Relaxed structures: amorphous La36Hf35Zr29 oxynitride with 20% N

A learned potential made each cell by melting and quenching, and DFT then relaxed it at 0 K.

A cell of the glass, with its volume free (Hf13La14N12O51Zr11), relaxed in r2SCAN+rVV10:
101
Lattice="11.3931 0 0 0 11.3931 0 0 0 11.3931" pbc="T T T"
O 9.628 2.288 0.138
Hf 3.003 7.912 0.372
O 9.86 11.085 0.641
Hf 2.565 4.399 0.693
O 6.918 4.373 0.714
Hf 5.562 6.044 0.652
O 9.903 8.056 0.676
O 9.519 5.13 0.838
O 4.984 8.055 0.835
Zr 11.152 6.281 0.851
Hf 11.256 1.151 0.998
La 5.416 2.464 1.097
O 1.18 11.022 1.275
O 4.22 0.271 1.368
O 1.422 2.586 1.519
O 7.447 0.991 1.615
La 5.995 10.278 1.638
O 7.151 6.886 1.679
N 4.268 4.923 1.948
N 1.131 5.251 2.069
La 8.63 3.481 2.229
N 2.495 8.105 2.312
Hf 8.771 7.773 2.362
O 10.558 1.898 2.792
O 10.658 7.053 2.816
O 7.969 9.474 2.953
La 2.561 10.352 3.115
Hf 0.676 3.449 3.213
O 5.595 2.69 3.401
Zr 2.164 6.451 3.502
La 8.871 0.162 3.623
La 5.651 7.487 3.605
O 4.792 9.675 3.673
O 10.346 4.422 3.847
O 2.43 4.174 4.035
Zr 4.503 4.332 4.023
O 8.28 2.425 4.325
N 8.337 7.003 4.4
O 6.717 0.338 4.639
O 6.434 4.979 4.565
Hf 10.368 6.368 4.683
N 3.937 6.307 4.794
O 1.08 10.038 4.924
O 0.656 2.627 5.134
Zr 6.43 2.259 5.214
N 1.017 6.633 5.204
O 9.78 0.015 5.742
O 4.479 3.203 5.837
O 6.033 8.104 5.774
O 3.498 0.574 5.879
La 9.863 2.924 5.887
Zr 8.301 8.43 5.984
La 5.345 10.453 5.969
Hf 7.413 5.482 6.232
N 10.305 8.051 6.191
Zr 0.929 8.552 6.284
La 1.12 0.589 6.395
La 2.012 4.421 6.376
O 9.592 5.236 6.351
O 3.114 8.786 6.538
O 7.496 3.456 6.723
Zr 4.33 7.151 6.67
O 6.083 1.293 7.13
O 7.637 10.066 7.173
O 5.749 5.743 7.36
Hf 4.012 1.802 7.452
N 8.116 7.132 7.492
O 10.607 1.512 7.704
O 2.167 2.51 7.717
Hf 9.307 11.154 7.719
O 1.186 10.101 7.81
Hf 10.164 6.614 7.857
N 3.117 5.927 7.995
O 0.245 4.969 8.119
O 0.577 7.579 8.334
O 4.915 8.564 8.403
Zr 3.134 9.69 8.534
Hf 6.985 2.443 8.645
N 3.802 0.126 8.699
O 5.087 3.27 8.702
O 8.36 0.945 9.002
O 9.7 9.761 9.034
Zr 4.76 5.226 9.101
O 8.448 3.796 9.213
La 7.081 8.591 9.278
Zr 1.545 6.112 9.365
La 10.928 2.988 9.515
O 9.693 6.404 9.824
N 6.399 6.145 10.127
O 0.564 1.176 10.467
O 2.658 9.498 10.542
O 6.644 1.905 10.556
Zr 8.207 5.215 10.568
La 11.197 9.514 10.726
O 0.875 4.736 10.796
N 3.494 5.981 10.843
La 2.807 0.687 10.917
O 1.057 7.397 11.049
O 7.196 10.296 10.976
Hf 8.221 0.646 11.14
O 3.546 2.918 11.171

A cell of the glass, with its volume free (Hf14La13N13O50Zr11), relaxed in r2SCAN+rVV10:
101
Lattice="11.5084 0 0 0 11.5084 0 0 0 11.5084" pbc="T T T"
La 3.918 8.628 0.131
O 0.459 10.238 0.179
Hf 2.555 5.432 0.35
Hf 6.633 0.037 0.48
N 0.715 1.415 0.83
O 9.679 3.741 0.847
La 9.985 6.132 0.834
O 5.988 7.757 0.773
O 3.244 10.735 0.906
O 3.865 4.031 1.02
O 0.747 4.796 1.044
La 10.096 11.074 1.059
O 5.143 1.292 1.248
O 10.543 8.354 1.252
Hf 7.81 3.614 1.441
O 7.972 1.365 1.522
O 7.778 5.624 1.491
O 2.657 6.274 2.248
O 6.349 10.748 2.363
Hf 4.263 11.114 2.616
O 2.916 1.186 2.73
O 4.311 8.94 2.661
Hf 1.061 1.572 2.84
La 6.591 8.251 2.861
La 4.32 2.99 2.98
Zr 1.034 5.244 3.091
Zr 10.949 8.396 3.247
O 9.437 9.92 3.155
N 6.858 3.425 3.298
O 10.831 6.352 3.256
O 1.426 8.731 3.303
Zr 7.096 1.25 3.488
N 0.224 0.058 3.917
N 1.404 3.362 3.854
O 5.037 6.619 3.869
Zr 3.218 7.514 3.868
N 5.216 1.042 4.208
O 3.263 10.643 4.309
Hf 6.423 5.109 4.618
N 2.041 5.889 4.778
Hf 9.896 11.061 4.817
N 8.462 1.05 4.991
O 7.336 6.853 4.997
Hf 1.414 10.105 4.951
N 4.611 4.256 5.242
N 11.122 8.997 5.326
Zr 2.593 3.999 5.507
O 6.043 10.302 5.613
O 2.573 8.43 5.751
Zr 4.409 11.488 5.821
O 8.566 9.865 6.027
O 3.362 2.086 6.244
O 7.085 4.022 6.248
La 9.411 3.199 6.608
La 0.763 6.667 6.55
Hf 7.495 0.091 6.751
Zr 5.375 2.991 6.763
La 6.697 8.375 6.838
O 2.217 10.907 6.757
N 10.584 11.42 6.876
O 10.28 5.44 7.055
Zr 10.254 9.396 7.225
N 5.621 0.975 7.313
O 1.918 4.445 7.344
O 4.488 9.827 7.759
La 1.736 1.52 7.864
Hf 2.626 9.111 7.863
N 8.376 1.622 7.999
O 8.96 7.946 8.037
O 0.539 8.574 7.982
O 2.82 7.06 8.097
O 11.053 2.509 8.191
N 7.192 10.378 8.411
O 4.758 3.894 8.475
Hf 10.191 0.618 8.749
Zr 3.233 5.231 8.797
Zr 9.481 6.044 8.801
Hf 5.35 11.178 9.008
O 8.422 4.373 9.121
O 6.529 7.763 9.176
O 9.942 10.077 9.353
O 0.556 0.659 9.636
O 3.398 0.873 9.684
Hf 7.938 2.489 9.773
Hf 8.038 9.085 9.794
O 2.395 9.656 9.794
O 11.02 5.856 9.998
O 6.395 1.191 10.207
O 2.234 4.102 10.186
La 0.288 8.405 10.4
O 9.471 1.551 10.549
O 4.149 5.933 10.502
O 8.765 7.215 10.562
La 4.483 2.659 10.817
La 6.525 6.118 10.847
O 5.501 10.293 10.83
La 11.436 3.12 10.852
Zr 1.841 0.023 11.151
O 6.753 3.603 11.24
O 1.982 7.263 11.318
O 8.166 10.269 11.499

A cell of the glass, with its volume free (Hf12La14N12O49Zr11), relaxed in r2SCAN+rVV10:
98
Lattice="11.3073 0 0 0 11.3073 0 0 0 11.3073" pbc="T T T"
La 1.49 7.541 0.442
Hf 4.096 5.308 0.518
N 6.335 2.673 0.603
O 1.878 5.268 0.803
O 4.833 11.02 0.836
O 9.393 4.246 0.92
Zr 2.653 11.255 0.983
Hf 6.688 0.831 1.145
N 7.232 9.085 1.094
N 8.877 0.914 1.401
Zr 5.138 8.994 1.447
La 10.191 9.616 1.461
N 0.817 2.652 1.689
O 4.37 7.029 1.697
Hf 10.025 2.611 1.871
O 0.793 11.093 1.865
O 3.059 9.336 1.979
La 7.32 4.586 2.089
N 3.91 4.389 2.424
Zr 1.718 4.198 2.637
O 9.25 7.551 2.605
O 3.07 1 2.659
O 0.66 8.133 2.71
O 6.533 1.035 3.143
O 6.635 6.619 3.102
O 8.559 3.055 3.31
Hf 7.607 8.411 3.255
Hf 1.098 1.073 3.412
O 5.592 9.161 3.393
Hf 4.737 5.996 3.526
O 8.949 10.08 3.488
Zr 8.522 0.725 3.697
O 0.011 4.724 3.663
Zr 2.277 8.754 3.662
La 4.581 2.333 3.929
N 10.48 1.676 3.957
O 2.855 6.736 4.076
O 2.048 2.848 4.262
O 5.932 4.369 4.308
La 10.615 6.899 4.287
O 1.511 10.53 4.414
O 8.946 5.403 4.686
Hf 9.894 3.632 4.846
O 7.688 8.31 5.36
O 4.324 0.223 5.497
O 7.749 0.204 5.502
O 5.014 6.673 5.467
O 3.205 8.916 5.604
La 5.66 9.497 5.932
La 7.075 5.647 5.993
O 1.062 7.058 5.979
Hf 2.639 10.847 6.107
Hf 3.142 6.904 6.22
O 3.982 2.99 6.269
Zr 1.862 3.085 6.344
O 1.443 1.122 6.4
O 8.564 3.389 6.382
O 11.232 3.919 6.484
La 9.147 10.096 6.807
La 6.941 1.687 7.043
O 2.609 5.144 7.14
O 11.28 10.102 7.62
O 9.138 1.148 7.808
Zr 0.389 6.219 7.785
O 4.343 7.676 7.804
O 6.273 10.784 7.777
N 10.021 7.224 8.026
Zr 4.072 3.848 8.147
O 3.115 10.361 8.057
Zr 9.839 3.171 8.158
N 5.743 5.032 8.213
O 2.179 2.763 8.345
O 5.384 2.278 8.805
La 1.12 0.36 8.922
N 1.348 7.65 8.968
O 8.832 9.8 9.141
O 11.03 4.741 9.164
Hf 3.129 8.545 9.206
Zr 10.752 8.746 9.283
N 8.276 3.531 9.352
Hf 5.577 6.644 9.436
O 7.417 7.382 9.426
La 4.769 0.161 9.603
O 10.979 2.1 9.565
Hf 6.379 3.62 10.115
La 9.18 0.726 10.168
O 3.778 4.028 10.244
O 5.246 8.923 10.194
La 9.201 5.876 10.327
Zr 7.258 9.213 10.333
O 3.661 6.854 10.402
O 6.95 0.006 10.513
La 1.413 3.402 10.549
O 10.998 10.582 10.487
O 2.619 1.154 10.687
O 2.55 9.712 10.74
N 6.111 5.458 11.109
N 10.548 7.779 11.112

A cell of the glass, with its volume free (Hf14La13N13O50Zr11), relaxed in r2SCAN+rVV10:
101
Lattice="11.3374 0 0 0 11.3374 0 0 0 11.3374" pbc="T T T"
N 7.132 4.602 0.065
Hf 4.837 9.498 0.305
O 2.843 8.971 0.452
O 8.333 1.95 0.665
N 10.235 4.633 0.736
Zr 6.535 6.507 0.812
N 5.022 2.92 0.956
O 6.8 9.955 0.965
La 0.101 10.29 1.239
Hf 8.141 0.07 1.396
O 2.443 1.073 1.447
Hf 9.735 6.536 1.632
Zr 7.076 3.206 1.725
O 5.049 7.834 1.708
Hf 4.534 1.053 1.77
O 2.33 6.29 2.033
O 10.78 8.132 2.012
Zr 3.014 8.101 2.35
O 4.347 10.294 2.334
O 11.12 1.349 2.375
Hf 10.477 3.543 2.427
N 7.901 7.017 2.383
O 6.514 1.122 2.513
La 3.735 4.401 2.546
O 5.986 5.059 2.609
O 9.212 10.605 2.872
O 1.29 3.551 3.054
Hf 1.693 1.595 3.218
O 1.719 9.426 3.223
N 8.439 3.68 3.301
O 10.661 5.421 3.252
O 3.875 2.182 3.373
La 6.384 9.177 3.363
Hf 7.371 5.831 3.957
O 3.887 8.013 4.208
La 10.658 8.523 4.291
Zr 9.61 0.483 4.52
O 10.5 2.36 4.685
Hf 3.162 10.068 4.673
O 3.458 5.134 4.834
N 2.361 0.577 4.867
N 6.563 7.5 4.907
La 0.956 5.106 4.977
O 5.148 10.421 4.982
La 5.634 1.431 5.152
O 8.934 5.728 5.221
O 7.797 0.041 5.291
Hf 9.172 3.695 5.369
O 0.887 7.353 5.433
N 10.877 10.645 5.437
Zr 4.76 6.576 5.489
O 6.304 5.143 5.886
O 9.066 8.728 5.997
O 7.813 2.673 6.356
O 2.611 9.44 6.451
O 10.661 4.234 6.573
O 4.968 2.941 6.703
La 1.311 0.421 6.919
La 6.669 9.915 6.878
La 8.081 6.882 7.06
O 3.789 6.866 7.196
Zr 1.817 7.651 7.199
O 5.344 0.356 7.292
O 1.435 5.556 7.332
Hf 10.159 9.838 7.345
Zr 6.612 3.797 7.55
O 1.348 2.569 7.743
La 3.247 4.025 7.673
O 6.081 7.838 7.9
O 10.082 0.356 7.977
N 0.485 8.967 8.261
Hf 0.169 4.146 8.426
O 8.072 5.018 8.424
O 5.179 5.041 8.677
N 8.899 8.813 8.668
O 2.741 0.022 8.879
Hf 4.749 0.361 9.16
Zr 4.719 7.13 9.159
O 6.689 2.667 9.287
O 10.755 5.926 9.287
O 2.634 7.464 9.316
O 6.755 10.764 9.372
La 8.711 1.289 9.541
O 4.095 2.324 9.519
O 10.02 3.246 9.483
O 4.232 9.479 9.63
Zr 10.406 7.821 9.746
Hf 2.046 9.523 9.838
N 1.729 4.138 9.907
La 1.962 1.838 10.448
Zr 8.99 4.903 10.363
Zr 7.804 9.307 10.358
Hf 5.341 3.838 10.488
O 6.072 7.978 10.672
O 0.954 11.007 10.659
O 0.551 8.331 10.931
La 1.712 6.04 11.045
N 8.81 7.039 11.029
O 4.563 5.745 11.072
N 9.183 10.617 11.18
O 4.712 0.179 11.254

A cell of the glass, with its volume free (Hf13La14N12O49Zr10), relaxed in r2SCAN+rVV10:
98
Lattice="11.1067 0 0 0 11.1067 0 0 0 11.1067" pbc="T T T"
O 10.023 8.919 0.187
O 9.293 6.035 0.329
N 8.543 0.652 0.624
Hf 5.234 7.971 0.586
O 5.607 3.578 0.689
Zr 6.775 1.697 0.776
O 7.083 8.74 0.879
N 3.719 9.357 0.898
La 0.469 10.723 0.909
Hf 3.946 0.405 1.108
La 0.127 4.521 1.152
N 0.381 2.016 1.625
La 3.847 4.814 1.616
Zr 9.674 7.625 1.759
La 7.301 4.814 1.93
O 5.6 6.484 1.892
O 5.748 0.376 2.031
O 3.648 2.188 2.163
O 2.376 11.084 2.544
O 7.245 2.512 2.621
N 9.529 4.144 2.782
N 11.057 6.659 2.842
O 1.841 4.242 2.944
O 2.994 7.112 3.036
O 8.252 7.107 2.966
La 7.349 9.779 3.002
La 9.444 1.854 3.095
Hf 1.762 2.096 3.066
Hf 3.276 9.107 3.09
O 10.1 9.5 3.075
O 5.25 4.412 3.35
N 5.188 9.009 3.513
La 5.329 2.216 4.047
Zr 9.525 5.654 4.113
Hf 1.594 5.977 4.089
La 5.476 6.55 4.419
O 0.401 1.504 4.461
O 7.582 5.314 4.741
O 6.838 0.242 4.812
Zr 10.719 9.042 4.949
N 3.164 9.837 5.063
O 2.779 2.475 5.238
O 7.047 8.653 5.162
N 0.077 5.087 5.286
O 1.168 7.645 5.346
O 3.169 5.648 5.386
Hf 5.28 9.823 5.503
O 8.707 2.292 5.604
O 9.639 7.473 5.874
O 4.599 0.665 6.038
O 5.232 3.847 5.951
O 0.918 10.153 6.05
O 9.298 10.19 6.041
Hf 2.53 0.529 6.104
La 10.892 2.902 6.276
Hf 7.874 0.709 6.55
Zr 3.423 4.051 6.549
O 4.573 8.087 6.546
La 7.377 4.252 6.715
Zr 2.509 8.597 6.706
Hf 8.1 8.485 6.847
Hf 11.006 6.168 7.062
O 6.895 7.001 7.293
O 1.148 1.427 7.427
O 6.657 10.234 7.377
O 9.587 4.557 7.465
O 6.584 1.929 7.573
O 0.627 8.007 7.838
O 1.515 5.024 7.857
N 3.16 10.48 7.906
O 3.781 2.42 8.143
O 4.194 5.284 8.148
La 10.954 10.56 8.087
Zr 4.992 0.724 8.199
O 9.063 0.977 8.299
Zr 5.211 7.17 8.411
O 9.124 9.045 8.619
O 3.071 7.751 8.657
O 9.868 6.55 8.757
O 7.067 5.13 8.998
Hf 2.571 5.837 9.476
La 1.709 2.288 9.614
La 5.412 3.681 9.595
Zr 9.024 4.923 9.647
N 5.389 8.742 9.702
Hf 10.918 7.871 9.818
Hf 3.216 9.565 9.809
N 10.549 3.551 10.039
O 1.209 9.349 10.024
O 0.006 0.694 10.051
La 7.54 9.934 10.094
Zr 9.423 1.827 10.173
N 5.449 0.871 10.291
O 4.37 6.358 10.544
O 7.86 3.17 10.585
O 2.738 4.165 10.58
O 1.044 6.517 10.61
O 2.642 0.395 10.682

A cell of the glass, with its volume free (Hf13La13N13O50Zr12), relaxed in r2SCAN+rVV10:
101
Lattice="11.347 0 0 0 11.347 0 0 0 11.347" pbc="T T T"
O 3.157 6.961 0.117
Zr 1.238 7.812 0.082
La 3.613 11.273 0.128
La 11.21 1.725 0.318
O 8.547 1.189 0.422
O 10.994 9.155 0.735
La 6.912 8.101 0.978
Zr 5.984 4.77 1.082
O 0.681 5.997 1.106
Zr 9.13 10.628 1.084
Zr 6.758 1.511 1.268
La 2.428 4.259 1.287
O 10.549 3.78 1.358
O 4.823 9.166 1.387
O 1.964 2.079 1.469
N 1.718 8.214 2.024
Hf 3.668 7.737 2.148
O 7.171 11.053 2.125
O 7.274 6.015 2.318
O 8.721 8.985 2.271
N 10.542 0.217 2.382
O 2.149 10.869 2.426
N 6.591 3.229 2.466
Hf 0.465 9.83 2.542
O 4.631 1.054 2.619
O 4.774 6.039 2.583
O 9.906 6.558 2.78
La 9.006 4.425 2.89
Zr 0.527 6.758 3.192
Hf 2.458 1.292 3.282
O 3.332 3.296 3.532
La 5.525 10.497 3.766
Hf 5.221 2.718 3.862
Zr 8.943 7.95 3.941
O 3.868 8.819 3.857
O 2.451 6.439 4.097
N 11.206 8.506 4.109
Zr 10.337 1.187 4.225
Hf 6.24 6.097 4.171
O 6.781 8.138 4.159
N 0.916 2.066 4.513
O 0.002 5.19 4.503
O 9.468 3.212 4.85
O 8.317 6.041 4.932
O 6.023 4.214 4.973
O 3.03 0.4 5.109
O 8.505 0.63 5.069
O 5.688 1.287 5.196
La 1.949 4.173 5.265
Hf 3.393 7.763 5.451
N 11.079 11.092 5.542
O 5.007 6.685 5.7
O 9.022 8.928 5.762
Hf 9.929 5.142 6.054
Hf 1.377 0.877 6.236
La 7.491 2.553 6.245
Zr 11.334 8.826 6.27
O 4.35 9.32 6.543
Zr 9.114 10.813 6.623
O 2.704 2.544 6.837
O 10.614 6.901 6.944
N 1.852 7.78 6.907
La 6.55 8.227 7.026
La 4.417 0.629 7.276
N 8.79 4.185 7.406
N 0.327 4.353 7.359
O 7.273 10.402 7.534
O 2.001 10.699 7.537
O 9.018 1.296 7.792
N 10.513 9.747 7.945
Hf 0.96 6.226 8.033
Hf 10.218 2.916 8.208
N 0.545 1.601 8.27
O 6.183 1.909 8.273
Zr 3.213 9.074 8.378
O 7.868 7.347 8.586
Hf 1.955 3.155 8.706
O 2.632 5.235 8.719
O 4.534 7.583 8.737
O 5.475 4.666 8.859
O 4.281 10.519 9.205
Zr 0.51 10.984 9.15
O 3.465 2.039 9.362
La 7.741 5.147 9.382
La 7.586 0.313 9.558
La 9.584 8.331 9.653
O 1.69 9.052 9.812
Zr 5.239 2.832 9.94
Hf 4.301 5.939 9.888
O 0.215 6.627 9.862
O 9.791 3.547 10.004
O 10.184 11.133 10.41
O 1.074 3.758 10.534
O 1.508 0.288 10.75
O 7.991 9.591 10.924
N 5.665 1.068 11.005
O 9.152 6.201 11.009
O 6.05 6.35 11.024
O 6.938 3.555 11.101
Hf 10.747 5.013 11.127
N 4.278 4.25 11.334
